Relaxed structures: Mg14InBi

In Mg14InBi, one Mg atom in 42 (next to 1 Bi, 1 In and 10 Mg) was replaced by Li, Ca or Ag. All runs used one cell of 48 atoms, in which the atoms and the lattice relaxed.

Mg14InBi (P-6m2), relaxed in GAM (VASP):
{"group": "P-6m2", "cell": {"a": 6.409, "c": 10.287}, "sites": [["Bi", "1f", "2/3", "1/3", 0.5], ["In", "1e", "2/3", "1/3", 0], ["Mg", "2g", 0, 0, 0.251], ["Mg", "3j", 0.1653, 0.3307, 0], ["Mg", "3k", 0.1664, 0.3328, 0.5], ["Mg", "6n", 0.009, 0.5045, 0.2455]]}

Mg14InBi (P-6m2), relaxed in r2SCAN+rVV10 (our DFT code):
{"group": "P-6m2", "cell": {"a": 6.4, "c": 10.266}, "sites": [["Bi", "1d", "1/3", "2/3", 0.5], ["In", "1c", "1/3", "2/3", 0], ["Mg", "2g", 0, 0, 0.2503], ["Mg", "3j", 0.3327, 0.1663, 0], ["Mg", "3k", 0.3329, 0.1665, 0.5], ["Mg", "6n", 0.5036, 0.0072, 0.2454]]}

Mg14InBi (P-6m2), relaxed in HSE06 (our DFT code):
{"group": "P-6m2", "cell": {"a": 6.443, "c": 10.314}, "sites": [["Bi", "1f", "2/3", "1/3", 0.5], ["In", "1e", "2/3", "1/3", 0], ["Mg", "2g", 0, 0, 0.2504], ["Mg", "3j", 0.1662, 0.3324, 0], ["Mg", "3k", 0.1662, 0.3324, 0.5], ["Mg", "6n", 0.0086, 0.5043, 0.2457]]}

Li substituting for Mg (next to 1 Bi, 1 In and 10 Mg) in Mg14InBi (P-6m2), 1 in 42, relaxed in r2SCAN (our DFT code):
48
Lattice="0.0147 -0.0085 10.258 0.0056 11.1073 -0.0088 -9.6164 -5.5585 -0.0088" pbc="T T T"
Mg -8.025 -4.607 0.023
In -9.604 -1.862 -0.005
Mg -6.437 -1.857 0.023
Mg -4.802 6.476 -0.011
Li -8.008 -2.784 2.528
Mg -4.868 -2.797 2.519
Mg -9.608 0.022 2.497
Mg -3.198 0.038 2.515
Mg -8.041 2.748 2.506
Mg -4.769 2.757 2.51
Mg -1.621 2.758 2.506
Mg -6.421 5.611 2.51
Mg -1.564 8.307 2.51
Mg -6.402 -0.007 2.56
Mg -9.604 5.545 2.551
Mg -3.203 5.553 2.557
Mg -8.008 -4.628 5.108
Bi -9.588 -1.872 5.068
Mg -6.41 -1.861 5.108
Mg -8 0.913 5.116
Mg -4.8 0.915 5.12
Mg -1.589 0.92 5.124
Mg -9.601 3.696 5.112
Bi -6.392 3.694 5.126
Mg -3.185 3.697 5.121
Mg -4.796 6.472 5.119
Mg -1.587 6.465 5.121
Bi -3.188 9.244 5.126
Mg -7.967 -2.807 7.729
Mg -4.837 -2.802 7.74
Mg -9.6 0.011 7.72
Mg -6.394 -0.018 7.684
Mg -3.184 0.037 7.733
Mg -8.033 2.736 7.724
Mg -4.753 2.745 7.731
Mg -1.607 2.756 7.728
Mg -9.59 5.544 7.675
Mg -3.195 5.548 7.683
Mg -6.401 5.587 7.731
Mg -1.546 8.299 7.731
Mg -7.995 0.909 10.245
Mg -4.796 0.91 10.249
Mg -9.595 3.695 10.241
In -6.392 3.695 10.243
Mg -3.181 3.695 10.249
Mg -1.583 6.463 10.249
In -3.194 -1.864 10.251
Mg -1.583 0.918 10.254

Li substituting for Mg (next to 1 Bi, 1 In and 10 Mg) in Mg14InBi (P-6m2), 1 in 42, relaxed in PBEsol (our DFT code):
48
Lattice="0.0252 -0.0145 10.2192 0.0057 11.0994 -0.0153 -9.6095 -5.5546 -0.0153" pbc="T T T"
Mg -8.022 -4.603 0.018
In -9.597 -1.861 -0.017
Mg -6.435 -1.854 0.018
Mg -3.193 3.704 -0.014
Mg -4.795 6.469 -0.02
Mg -1.599 6.465 -0.014
Mg -9.599 -5.557 2.546
Li -8.004 -2.781 2.515
Mg -4.865 -2.796 2.507
Mg -9.598 0.018 2.48
Mg -6.397 -0.011 2.546
Mg -3.193 0.037 2.504
Mg -8.033 2.743 2.488
Mg -4.763 2.753 2.495
Mg -1.615 2.755 2.495
Mg -3.199 5.548 2.543
Mg -6.415 5.608 2.491
Mg -1.561 8.3 2.495
Bi -9.575 -1.874 5.045
Mg -7.997 -4.627 5.082
Mg -6.401 -1.864 5.082
Mg -7.989 0.91 5.088
Mg -4.791 0.911 5.096
Mg -1.584 0.916 5.104
Mg -9.589 3.691 5.08
Bi -6.382 3.69 5.097
Mg -3.177 3.69 5.095
Mg -4.787 6.464 5.091
Mg -1.58 6.458 5.095
Bi -3.181 9.234 5.097
Mg -6.382 -0.024 7.646
Mg -9.575 5.535 7.631
Mg -3.185 5.54 7.645
Mg -7.952 -2.811 7.691
Mg -4.825 -2.805 7.706
Mg -9.583 0.006 7.679
Mg -3.173 0.032 7.699
Mg -8.018 2.729 7.683
Mg -4.741 2.737 7.695
Mg -1.597 2.748 7.694
Mg -6.388 5.578 7.691
Mg -1.536 8.288 7.695
Mg -7.976 0.901 10.197
Mg -4.786 0.9 10.205
Mg -1.569 0.909 10.212
Mg -9.577 3.691 10.19
In -6.376 3.688 10.196
In -3.177 9.229 10.196

Li substituting for Mg (next to 1 Bi, 1 In and 10 Mg) in Mg14InBi (P-6m2), 1 in 42, relaxed in GAM (VASP):
48
Lattice="0.0374 -0.0216 10.2596 -0.0114 11.0854 -0.023 -9.6059 -5.5329 -0.023" pbc="T T T"
Mg -8.013 -4.6 0.007
In -9.594 -1.847 -0.006
Mg -6.419 -1.84 0.007
Mg -4.825 0.916 -0.019
Mg -9.614 3.727 -0.042
Li -7.985 -2.776 2.503
Mg -4.867 -2.801 2.513
Mg -3.21 0.044 2.509
Mg -4.767 2.749 2.493
Mg -1.65 2.738 2.504
Mg -8.051 2.765 2.486
Mg -6.416 5.622 2.49
Mg 0.002 5.599 2.504
Mg -1.566 8.293 2.493
Mg -6.425 -0.003 2.554
Mg -0.001 0.02 2.577
Mg -3.203 5.542 2.552
Bi -9.566 -1.863 5.045
Mg -6.384 -1.858 5.101
Mg -7.989 0.923 5.107
Mg -4.793 0.912 5.108
Mg -1.585 0.911 5.13
Mg -9.595 3.702 5.085
Bi -6.388 3.695 5.102
Mg -3.173 3.685 5.111
Mg -1.58 6.445 5.111
Mg -7.99 6.464 5.078
Mg -4.781 6.454 5.106
Bi -3.196 9.224 5.102
Mg -9.579 5.537 7.64
Mg -7.938 -2.803 7.712
Mg -4.821 -2.808 7.733
Mg -9.577 0.017 7.698
Mg -6.375 -0.018 7.663
Mg -3.168 0.039 7.729
Mg -8.025 2.731 7.706
Mg -4.728 2.73 7.716
Mg -1.594 2.739 7.721
Mg -3.184 5.531 7.662
Mg -6.387 5.585 7.71
Mg -1.53 8.269 7.716
Mg -7.961 0.908 10.223
Mg -1.557 0.894 10.246
In -6.371 3.688 10.227
Mg -3.159 3.686 10.237
Mg -4.754 6.438 10.227
Mg -1.574 6.432 10.237
In -3.182 9.213 10.227

Li substituting for Mg (next to 1 Bi, 1 In and 10 Mg) in Mg14InBi (P-6m2), 1 in 42, relaxed in r2SCAN+rVV10 (our DFT code):
48
Lattice="0.0117 -0.0068 10.2312 0.0042 11.0822 -0.0069 -9.5953 -5.5447 -0.0069" pbc="T T T"
Mg -8.007 -4.595 0.024
In -9.583 -1.857 -0.002
Mg -6.424 -1.853 0.024
Mg -4.792 6.462 -0.009
Li -7.992 -2.776 2.525
Mg -4.857 -2.789 2.514
Mg -9.588 0.022 2.495
Mg -3.193 0.037 2.51
Mg -8.024 2.745 2.503
Mg -4.761 2.752 2.506
Mg -1.618 2.753 2.502
Mg -9.585 5.535 2.547
Mg -6.409 5.598 2.507
Mg -1.564 8.29 2.506
Mg -6.39 -0.007 2.554
Mg -3.198 5.541 2.552
Mg -7.991 -4.616 5.096
Bi -9.568 -1.866 5.06
Mg -6.398 -1.857 5.096
Mg -7.985 0.913 5.105
Mg -4.79 0.914 5.108
Mg -1.588 0.919 5.112
Mg -9.582 3.689 5.101
Bi -6.38 3.686 5.115
Mg -3.18 3.688 5.109
Mg -4.788 6.459 5.108
Mg -1.584 6.452 5.109
Bi -3.183 9.224 5.115
Mg -7.954 -2.798 7.71
Mg -4.828 -2.792 7.719
Mg -9.582 0.013 7.702
Mg -6.383 -0.016 7.666
Mg -3.18 0.037 7.713
Mg -8.018 2.733 7.706
Mg -4.747 2.741 7.712
Mg -1.606 2.752 7.709
Mg -9.573 5.533 7.659
Mg -3.191 5.537 7.665
Mg -6.391 5.575 7.712
Mg -1.548 8.283 7.712
In -3.191 -1.858 10.226
Mg -7.981 0.91 10.221
Mg -4.789 0.91 10.224
Mg -1.583 0.917 10.228
Mg -9.578 3.69 10.217
In -6.382 3.69 10.219
Mg -3.177 3.688 10.224
Mg -1.583 6.45 10.224

Li substituting for Mg (next to 1 Bi, 1 In and 10 Mg) in Mg14InBi (P-6m2), 1 in 42, relaxed in HSE06 (our DFT code):
48
Lattice="0.0159 -0.0092 10.2812 0.0061 11.1554 -0.0095 -9.6578 -5.583 -0.0095" pbc="T T T"
Mg -8.06 -4.625 0.025
In -9.646 -1.87 -0.012
Mg -6.467 -1.866 0.025
Mg -3.209 3.72 -0.009
Mg -4.823 6.504 -0.012
Mg -1.604 6.499 -0.009
Li -8.041 -2.797 2.539
Mg -4.898 -2.81 2.527
Mg -9.647 0.021 2.504
Mg -3.209 0.044 2.523
Mg -8.079 2.754 2.514
Mg -4.783 2.765 2.518
Mg -1.627 2.768 2.514
Mg -6.452 5.643 2.517
Mg -1.565 8.34 2.518
Mg -6.429 -0.013 2.567
Mg -9.64 5.57 2.557
Mg -3.218 5.577 2.564
Mg -8.043 -4.647 5.116
Bi -9.63 -1.88 5.079
Mg -6.44 -1.87 5.116
Mg -8.033 0.916 5.127
Mg -4.822 0.916 5.132
Mg -1.594 0.923 5.136
Mg -9.641 3.714 5.122
Bi -6.418 3.709 5.138
Mg -3.199 3.714 5.132
Mg -4.816 6.5 5.129
Mg -1.595 6.493 5.132
Bi -3.2 9.283 5.138
Mg -7.996 -2.823 7.743
Mg -9.641 0.015 7.734
Mg -6.421 -0.021 7.699
Mg -3.196 0.043 7.747
Mg -8.071 2.743 7.738
Mg -4.768 2.752 7.746
Mg -1.618 2.766 7.743
Mg -9.628 5.568 7.69
Mg -6.429 5.616 7.745
Mg -3.208 5.572 7.698
Mg -1.546 8.332 7.746
Mg -4.863 -2.816 7.754
Mg -8.027 0.91 10.267
Mg -4.815 0.912 10.272
Mg -1.587 0.921 10.277
Mg -9.634 3.711 10.262
In -6.417 3.71 10.264
In -3.2 9.281 10.264

Ca substituting for Mg (next to 1 Bi, 1 In and 10 Mg) in Mg14InBi (P-6m2), 1 in 42, relaxed in r2SCAN (our DFT code):
48
Lattice="0.0685 -0.0395 10.298 -0.0172 11.1709 -0.0409 -9.6829 -5.5705 -0.0409" pbc="T T T"
Mg -8.064 0.877 -0.045
Mg -1.552 0.955 -0.004
Mg -4.888 6.542 -0.05
Mg -4.827 -2.773 2.506
Mg -6.375 0.041 2.535
Mg -3.203 0.051 2.5
Mg -8.106 2.758 2.459
Mg -4.827 2.781 2.484
Mg -1.763 2.811 2.492
Mg -6.473 5.577 2.465
Mg -3.256 5.6 2.527
Mg -0.094 5.702 2.492
Mg -1.6 8.371 2.484
Mg -0.001 11.081 2.535
Ca -8.144 -2.739 2.55
Mg -8.033 0.865 5.07
Mg -4.771 0.932 5.123
Mg -1.526 0.934 5.111
Mg -9.654 3.675 5.082
Bi -6.423 3.676 5.112
Mg -3.219 3.738 5.125
Mg -8.035 6.433 5.13
Mg -4.855 6.523 5.077
Mg -1.625 6.499 5.125
Bi -3.173 9.305 5.112
Mg -6.35 -1.848 5.171
Bi -0.012 3.727 5.225
Mg -9.643 5.552 7.642
Mg -7.969 -2.84 7.748
Mg -9.634 0.027 7.708
Mg -6.39 -0.015 7.683
Mg -3.144 0.025 7.742
Mg -8.055 2.721 7.701
Mg -4.745 2.744 7.728
Mg -1.602 2.739 7.749
Mg -6.395 5.592 7.703
Mg -3.214 5.576 7.682
Mg -4.818 8.323 7.703
Mg -1.527 8.318 7.728
Mg -6.331 -1.863 10.232
Mg -9.622 3.657 10.212
In -6.394 3.655 10.22
Mg -3.197 3.721 10.245
In 0.016 3.711 10.238
Mg -8.013 6.424 10.191
Mg -1.599 6.489 10.245
In -3.14 9.29 10.22
Mg -4.739 0.914 10.253

Ca substituting for Mg (next to 1 Bi, 1 In and 10 Mg) in Mg14InBi (P-6m2), 1 in 42, relaxed in PBEsol (our DFT code):
48
Lattice="0.1193 -0.0689 10.2513 -0.0204 11.1644 -0.0726 -9.6789 -5.5645 -0.0726" pbc="T T T"
Mg -8.057 0.882 -0.087
Mg -4.886 6.538 -0.094
Mg -1.552 0.949 -0.015
Mg -8.095 2.752 2.403
Mg -4.813 2.771 2.442
Mg -6.465 5.575 2.406
Mg -1.587 8.359 2.442
Mg -4.821 -2.777 2.479
Ca -8.128 -2.742 2.504
Mg -6.366 0.031 2.491
Mg -3.191 0.046 2.476
Mg -1.738 2.801 2.466
Mg -3.245 5.591 2.487
Mg -0.075 5.681 2.466
Mg 0.009 11.074 2.491
Mg -8.007 0.857 5.008
Mg -9.628 3.669 5.002
Bi -6.4 3.666 5.042
Mg -8.015 6.429 5.038
Mg -4.828 6.505 5.014
Bi -3.156 9.286 5.042
Mg -6.335 -1.861 5.11
Mg -4.751 0.915 5.075
Mg -1.506 0.918 5.08
Mg -3.194 3.719 5.075
Mg -1.598 6.483 5.075
Bi 0.008 3.713 5.195
Mg -9.602 5.528 7.541
Mg -9.584 0.007 7.63
Mg -6.349 -0.037 7.614
Mg -8.009 2.698 7.618
Mg -3.173 5.55 7.616
Mg -6.356 5.568 7.614
Mg -4.781 8.297 7.614
Mg -7.927 -2.858 7.679
Mg -3.101 -0.001 7.69
Mg -4.701 2.718 7.661
Mg -1.558 2.709 7.703
Mg -1.484 8.289 7.661
Mg -9.57 3.637 10.108
In -6.341 3.628 10.13
Mg -7.969 6.398 10.087
In -3.093 9.253 10.13
Mg -6.285 -1.886 10.159
Mg -4.694 0.881 10.181
Mg -3.144 3.691 10.175
In 0.068 3.678 10.188
Mg -1.549 6.453 10.175

Ca substituting for Mg (next to 1 Bi, 1 In and 10 Mg) in Mg14InBi (P-6m2), 1 in 42, relaxed in GAM (VASP):
48
Lattice="0.0809 -0.0467 10.3065 -0.015 11.1549 -0.0488 -9.668 -5.5645 -0.0488" pbc="T T T"
Mg -4.878 6.532 -0.058
Mg -8.041 0.884 -0.049
Mg -1.554 0.94 -0.001
Ca -8.074 -2.769 2.514
Mg -4.802 -2.785 2.507
Mg -6.364 0.05 2.535
Mg -3.198 0.054 2.504
Mg -8.097 2.751 2.455
Mg -4.79 2.764 2.473
Mg -1.73 2.792 2.506
Mg -6.439 5.56 2.459
Mg -3.236 5.584 2.535
Mg -0.065 5.675 2.506
Mg -1.571 8.339 2.473
Mg -0.008 11.059 2.535
Mg -8.013 0.875 5.07
Mg -4.762 0.925 5.122
Mg -1.532 0.92 5.119
Mg -9.632 3.671 5.073
Bi -6.412 3.672 5.093
Mg -3.207 3.726 5.122
Mg -8.034 6.44 5.121
Mg -4.846 6.513 5.075
Mg -1.613 6.487 5.122
Bi -3.168 9.29 5.093
Mg -6.361 -1.844 5.17
Bi -0.004 3.718 5.21
Mg -7.942 -2.846 7.734
Mg -9.607 0.04 7.707
Mg -6.378 -0.013 7.673
Mg -8.042 2.719 7.703
Mg -4.724 2.733 7.72
Mg -6.375 5.587 7.696
Mg -3.189 5.557 7.676
Mg -4.809 8.301 7.696
Mg -1.511 8.297 7.72
Mg 0.04 11.104 7.673
Mg -3.143 0.023 7.752
Mg -1.606 2.718 7.756
Mg -6.316 -1.852 10.217
In -6.371 3.649 10.226
Mg -9.596 3.657 10.205
In 0.038 3.694 10.241
Mg -8.004 6.405 10.168
In -3.128 9.266 10.226
Mg -4.732 0.9 10.254
Mg -3.172 3.715 10.255
Mg -1.585 6.463 10.255

Ca substituting for Mg (next to 1 Bi, 1 In and 10 Mg) in Mg14InBi (P-6m2), 1 in 42, relaxed in r2SCAN+rVV10 (our DFT code):
48
Lattice="0.054 -0.0312 10.2799 -0.0154 11.1405 -0.0318 -9.6557 -5.557 -0.0318" pbc="T T T"
Mg -8.041 0.874 -0.032
Mg -1.548 0.953 0
Mg -4.873 6.524 -0.037
Mg -4.814 -2.764 2.507
Mg -6.36 0.042 2.54
Mg -3.196 0.05 2.502
Mg -8.083 2.752 2.47
Mg -4.815 2.774 2.489
Mg -1.756 2.805 2.492
Mg -6.456 5.56 2.475
Mg -3.248 5.586 2.532
Mg -0.093 5.684 2.492
Mg -1.597 8.349 2.489
Mg -0.002 11.053 2.54
Ca -8.122 -2.732 2.554
Mg -8.017 0.867 5.074
Mg -4.764 0.934 5.121
Mg -1.53 0.935 5.106
Mg -9.633 3.668 5.089
Bi -6.412 3.668 5.114
Mg -3.217 3.731 5.122
Mg -8.019 6.42 5.139
Mg -4.849 6.51 5.079
Mg -1.626 6.487 5.122
Bi -3.169 9.285 5.114
Mg -6.34 -1.84 5.171
Bi -0.019 3.722 5.21
Mg -9.625 5.541 7.647
Mg -7.96 -2.825 7.74
Mg -9.619 0.03 7.706
Mg -6.383 -0.01 7.679
Mg -3.148 0.029 7.734
Mg -8.041 2.72 7.702
Mg -4.744 2.744 7.722
Mg -1.606 2.74 7.738
Mg -6.389 5.58 7.704
Mg -3.214 5.566 7.676
Mg -4.814 8.308 7.704
Mg -1.534 8.302 7.722
Mg -6.329 -1.851 10.221
Mg -4.74 0.919 10.243
Mg -9.608 3.654 10.211
In -6.389 3.653 10.214
Mg -3.201 3.718 10.234
In 0.006 3.707 10.22
Mg -8.003 6.415 10.19
Mg -1.607 6.479 10.234
In -3.145 9.273 10.214

Ca substituting for Mg (next to 1 Bi, 1 In and 10 Mg) in Mg14InBi (P-6m2), 1 in 42, relaxed in HSE06 (our DFT code):
48
Lattice="0.1286 -0.0743 10.312 -0.0313 11.2252 -0.0784 -9.737 -5.5855 -0.0784" pbc="T T T"
Mg -8.11 0.892 -0.098
Mg -4.929 6.581 -0.105
Mg -1.561 0.955 -0.019
Mg -8.154 2.769 2.407
Mg -9.733 5.538 2.421
Mg -6.513 5.615 2.411
Mg -4.853 -2.789 2.49
Ca -8.187 -2.744 2.53
Mg -6.396 0.038 2.5
Mg -3.209 0.056 2.486
Mg -4.846 2.789 2.457
Mg -1.772 2.817 2.472
Mg -3.273 5.625 2.492
Mg -0.09 5.729 2.472
Mg -1.603 8.406 2.457
Mg -8.056 0.858 5.026
Mg -9.69 3.691 5.024
Mg -4.86 6.542 5.036
Mg -6.356 -1.866 5.143
Mg -4.775 0.925 5.103
Mg -1.504 0.926 5.105
Bi -6.444 3.688 5.065
Mg -3.215 3.744 5.101
Mg -8.064 6.455 5.065
Mg -1.615 6.516 5.101
Bi -3.181 9.34 5.065
Bi 0.002 3.735 5.249
Mg -8.06 2.708 7.648
Mg -9.663 5.561 7.577
Mg -6.393 5.605 7.648
Mg -4.815 8.337 7.648
Mg -7.96 -2.876 7.72
Mg -9.641 0.019 7.667
Mg -6.381 -0.034 7.656
Mg -3.109 0.005 7.726
Mg -4.719 2.729 7.7
Mg -1.57 2.718 7.745
Mg -3.195 5.581 7.656
Mg -1.488 8.326 7.7
Mg -8.017 6.432 10.135
Mg -6.312 -1.894 10.214
Mg -4.711 0.888 10.235
In -6.379 3.647 10.18
Mg -9.626 3.654 10.156
Mg -3.165 3.711 10.226
In 0.066 3.698 10.246
Mg -1.561 6.489 10.226
In -3.112 9.304 10.18

Ag substituting for Mg (next to 1 Bi, 1 In and 10 Mg) in Mg14InBi (P-6m2), 1 in 42, relaxed in r2SCAN (our DFT code):
48
Lattice="-0.0191 0.011 10.2516 -0.0239 11.0713 0.0114 -9.6 -5.515 0.0114" pbc="T T T"
Mg -8.011 -4.552 0.048
In -9.595 -1.832 0.045
Mg -6.447 -1.844 0.048
In -3.218 -1.844 0.004
Mg -4.832 0.919 0.012
In -6.42 3.723 0.015
Mg -3.198 3.687 0.023
Mg -1.6 6.455 0.023
Mg -0.02 9.253 0.012
Ag -7.735 -2.906 2.477
Mg -9.572 -0.003 2.546
Mg -3.206 0.054 2.521
Mg -1.567 2.749 2.534
Mg -8.058 2.763 2.533
Mg -4.771 2.751 2.53
Mg -6.412 5.609 2.531
Mg -4.872 8.277 2.531
Mg -1.576 8.285 2.53
Mg -9.581 -5.46 2.57
Mg -6.446 -0.03 2.57
Mg -3.205 5.536 2.583
Mg -8.026 -4.529 5.072
Mg -6.475 -1.842 5.072
Bi -3.238 -1.828 5.118
Mg -4.847 0.926 5.13
Mg -1.632 0.928 5.137
Mg -8.028 0.963 5.149
Bi -6.443 3.732 5.129
Mg -3.223 3.692 5.135
Mg -1.617 6.473 5.135
Mg -0.033 9.263 5.13
Bi -0.036 3.707 5.169
Mg -4.807 6.461 5.157
Mg -7.999 -2.753 7.743
Mg -4.878 -2.754 7.737
Mg -6.437 0.015 7.695
Mg -0.016 0.025 7.684
Mg -3.236 0.064 7.74
Mg -4.807 2.773 7.747
Mg -6.463 5.615 7.748
Mg -3.233 5.552 7.704
Mg -1.613 8.306 7.747
Mg -8.082 2.784 7.751
Mg -1.667 2.77 7.75
Mg -0.04 5.587 7.75
Mg -1.639 0.931 10.252
Mg -8.034 0.968 10.263
Mg -4.812 6.464 10.254

Ag substituting for Mg (next to 1 Bi, 1 In and 10 Mg) in Mg14InBi (P-6m2), 1 in 42, relaxed in PBEsol (our DFT code):
48
Lattice="-0.0296 0.0171 10.2151 -0.0312 11.0522 0.0179 -9.5871 -5.499 0.0179" pbc="T T T"
In -3.216 -1.841 0.007
Mg -4.832 0.917 0.019
Mg -9.612 3.744 0.037
In -6.415 3.723 0.025
Mg -3.194 3.683 0.03
Mg -1.602 6.442 0.03
Mg -8.001 -4.536 0.056
In -9.577 -1.827 0.062
Mg -6.442 -1.837 0.056
Ag -7.745 -2.884 2.482
Mg -9.559 -0.001 2.55
Mg -3.207 0.056 2.517
Mg -1.562 2.744 2.532
Mg -8.054 2.767 2.535
Mg -4.771 2.752 2.528
Mg -6.413 5.614 2.533
Mg -4.883 8.264 2.533
Mg -1.583 8.273 2.528
Mg -9.571 -5.434 2.568
Mg -6.45 -0.028 2.568
Mg -3.208 5.53 2.582
Mg -8.019 -4.509 5.053
Mg -6.475 -1.835 5.053
Bi -3.243 -1.821 5.1
Mg -4.85 0.93 5.114
Mg -1.637 0.93 5.121
Mg -8.025 0.971 5.139
Bi -6.446 3.737 5.118
Mg -3.227 3.69 5.121
Mg -4.809 6.454 5.148
Mg -1.623 6.467 5.121
Mg -0.045 9.252 5.114
Bi -0.039 3.701 5.15
Mg -7.996 -2.74 7.721
Mg -4.882 -2.741 7.712
Mg -6.44 0.022 7.671
Mg -0.023 0.031 7.653
Mg -3.243 0.069 7.714
Mg -8.083 2.792 7.732
Mg -4.814 2.777 7.724
Mg -1.674 2.77 7.727
Mg -3.239 5.548 7.68
Mg -6.469 5.616 7.73
Mg -0.051 5.582 7.727
Mg -1.626 8.297 7.724
Mg -1.647 0.932 10.218
Mg -8.032 0.978 10.236
Mg -4.814 6.458 10.226

Ag substituting for Mg (next to 1 Bi, 1 In and 10 Mg) in Mg14InBi (P-6m2), 1 in 42, relaxed in GAM (VASP):
48
Lattice="-0.0011 0.0007 10.2747 -0.0079 11.0771 0.0002 -9.597 -5.5316 0.0002" pbc="T T T"
Mg -8.011 -4.599 0.017
In -9.593 -1.843 0.011
Mg -6.415 -1.835 0.017
In -3.208 -1.848 0
Mg -4.824 0.913 0
In -6.404 3.706 0
Mg -3.195 3.702 0.007
Mg -1.607 6.452 0.007
Mg -0.006 9.257 0
Ag -7.905 -2.818 2.503
Mg -9.581 0.031 2.528
Mg -3.203 0.053 2.522
Mg -4.758 2.745 2.524
Mg -1.613 2.741 2.528
Mg -8.048 2.752 2.522
Mg -6.398 5.607 2.522
Mg -4.858 8.273 2.522
Mg -1.56 8.284 2.524
Mg -9.595 -5.509 2.577
Mg -6.419 -0.008 2.577
Mg -3.2 5.538 2.582
Mg -8.002 -4.59 5.112
Mg -6.419 -1.848 5.112
Bi -3.21 -1.844 5.136
Mg -8.004 0.935 5.142
Mg -4.817 0.92 5.135
Mg -1.608 0.923 5.142
Bi -6.409 3.706 5.136
Mg -3.201 3.689 5.137
Bi -0.004 3.693 5.146
Mg -4.792 6.457 5.147
Mg -1.599 6.464 5.137
Mg -0.009 9.248 5.135
Mg -9.594 -5.523 7.693
Mg -6.407 -0.002 7.693
Mg -3.205 5.541 7.698
Mg -7.962 -2.785 7.75
Mg -4.853 -2.786 7.752
Mg -3.206 0.054 7.751
Mg -4.765 2.748 7.753
Mg -1.644 2.749 7.757
Mg -8.051 2.754 7.751
Mg -6.414 5.6 7.753
Mg -0.006 5.585 7.757
Mg -1.566 8.289 7.753
Mg -7.993 0.93 10.272
Mg -1.598 0.916 10.272
Mg -4.78 6.45 10.269

Ag substituting for Mg (next to 1 Bi, 1 In and 10 Mg) in Mg14InBi (P-6m2), 1 in 42, relaxed in r2SCAN+rVV10 (our DFT code):
48
Lattice="-0.0175 0.0101 10.2226 -0.0163 11.0471 0.0104 -9.5752 -5.5094 0.0104" pbc="T T T"
Mg -7.992 -4.548 0.048
In -9.567 -1.835 0.043
Mg -6.43 -1.842 0.048
In -3.212 -1.843 0.004
Mg -4.818 0.915 0.012
In -6.399 3.712 0.014
Mg -3.186 3.677 0.023
Mg -1.591 6.439 0.023
Mg -0.015 9.233 0.012
Ag -7.732 -2.894 2.467
Mg -9.54 -0.013 2.538
Mg -3.195 0.049 2.515
Mg -4.755 2.743 2.523
Mg -1.556 2.74 2.528
Mg -8.029 2.752 2.525
Mg -6.391 5.596 2.523
Mg -4.855 8.255 2.523
Mg -1.567 8.265 2.523
Mg -9.556 -5.456 2.562
Mg -6.426 -0.034 2.562
Mg -3.191 5.521 2.575
Mg -8.003 -4.525 5.056
Mg -6.456 -1.844 5.056
Bi -3.228 -1.828 5.102
Mg -4.83 0.921 5.115
Mg -1.626 0.925 5.122
Mg -8.003 0.955 5.133
Bi -6.419 3.719 5.113
Mg -3.209 3.681 5.12
Mg -4.788 6.444 5.14
Mg -1.606 6.457 5.12
Mg -0.026 9.242 5.115
Bi -0.029 3.696 5.154
Mg -7.975 -2.754 7.72
Mg -4.861 -2.751 7.71
Mg -6.416 0.01 7.674
Mg -0.014 0.023 7.663
Mg -3.224 0.059 7.716
Mg -8.052 2.772 7.727
Mg -4.79 2.763 7.724
Mg -1.656 2.761 7.727
Mg -3.217 5.537 7.681
Mg -6.437 5.595 7.721
Mg -0.033 5.573 7.727
Mg -1.602 8.286 7.724
Mg -1.634 0.926 10.222
Mg -8.008 0.961 10.233
Mg -4.793 6.447 10.223

Ag substituting for Mg (next to 1 Bi, 1 In and 10 Mg) in Mg14InBi (P-6m2), 1 in 42, relaxed in HSE06 (our DFT code):
48
Lattice="-0.0227 0.0131 10.2764 -0.0289 11.1185 0.0136 -9.6434 -5.5343 0.0136" pbc="T T T"
Mg -8.044 -4.573 0.043
Mg -6.471 -1.849 0.043
Mg -4.855 0.925 0.015
Mg -3.214 3.704 0.025
Mg -1.609 6.482 0.025
Mg -0.024 9.293 0.015
In -9.638 -1.836 0.051
Ag -7.781 -2.909 2.487
Mg -3.223 0.061 2.532
Mg -8.103 2.777 2.546
Mg -4.791 2.763 2.54
Mg -1.582 2.761 2.547
Mg -6.442 5.638 2.543
Mg -4.899 8.311 2.543
Mg -1.583 8.318 2.54
Mg -9.629 -5.478 2.578
Mg -9.62 0.007 2.56
Mg -6.48 -0.023 2.578
Mg -3.225 5.563 2.593
Mg -8.068 -4.545 5.087
Mg -6.508 -1.842 5.087
Bi -3.256 -1.834 5.132
Mg -4.873 0.933 5.141
Mg -1.64 0.932 5.15
Mg -3.242 3.712 5.149
Bi -6.479 3.753 5.145
Mg -1.631 6.502 5.149
Mg -0.04 9.305 5.141
Mg -8.066 0.971 5.163
Bi -0.041 3.724 5.192
Mg -4.833 6.491 5.173
Mg -6.471 0.02 7.713
Mg -0.019 0.026 7.699
Mg -3.253 5.579 7.723
Mg -8.033 -2.764 7.761
Mg -4.91 -2.766 7.756
Mg -3.255 0.074 7.759
Mg -8.13 2.799 7.772
Mg -4.829 2.786 7.764
Mg -1.682 2.781 7.769
Mg -0.045 5.617 7.769
Mg -6.498 5.652 7.77
Mg -1.623 8.34 7.764
In -3.253 -1.838 10.279
Mg -1.647 0.938 10.279
Mg -8.074 0.975 10.293
In -6.473 3.753 10.293
Mg -4.837 6.493 10.283
